Relaxed crystal structures

BaSbI (P21/m), relaxed in HSE06+D3:
{"group": "P2_1/m", "cell": {"a": 4.648, "b": 4.463, "c": 10.286, "beta": 88.38}, "sites": [["Sb", "2e", 0.7972, 0.25, 0.0047], ["Ba", "2e", 0.2663, 0.25, 0.2629], ["I", "2e", 0.242, 0.25, 0.6191]]}

BaSbI (P21/m), relaxed in HSE06+D3:
{"group": "P2_1/m", "cell": {"a": 6.504, "b": 6.496, "c": 10.199, "beta": 91.17}, "sites": [["Sb", "4f", 0.2182, 0.0267, 0.0031], ["Ba", "2e", 0.9883, 0.25, 0.272], ["Ba", "2e", 0.4934, 0.75, 0.255], ["I", "2e", 0.0024, 0.25, 0.6225], ["I", "2e", 0.5066, 0.75, 0.6193]]}

PtSbAs (P213), relaxed in HSE06+D3:
{"group": "P2_13", "cell": {"a": 6.142}, "sites": [["Pt", "4a", 0.9905, 0.9905, 0.9905], ["Sb", "4a", 0.6205, 0.6205, 0.6205], ["As", "4a", 0.3792, 0.3792, 0.3792]]}

PtSbP (P213), relaxed in HSE06+D3:
{"group": "P2_13", "cell": {"a": 6.004}, "sites": [["Pt", "4a", 0.9815, 0.9815, 0.9815], ["Sb", "4a", 0.6189, 0.6189, 0.6189], ["P", "4a", 0.3814, 0.3814, 0.3814]]}

SbSI (C2/m), relaxed in optB86b-vdW:
{"group": "C2/m", "cell": {"a": 14.232, "b": 4.091, "c": 6.919, "beta": 106.33}, "sites": [["Sb", "4i", 0.2535, 0, 0.775], ["S", "4i", 0.3528, 0, 0.1441], ["I", "4i", 0.9074, 0, 0.6926]]}

SbSeCl (Pnma), relaxed in optB86b-vdW:
{"group": "Pnma", "cell": {"a": 7.619, "b": 3.958, "c": 10.805}, "sites": [["Sb", "4c", 0.1247, 0.25, 0.1321], ["Se", "4c", 0.2991, 0.25, 0.4596], ["Cl", "4c", 0.0324, 0.25, 0.712]]}
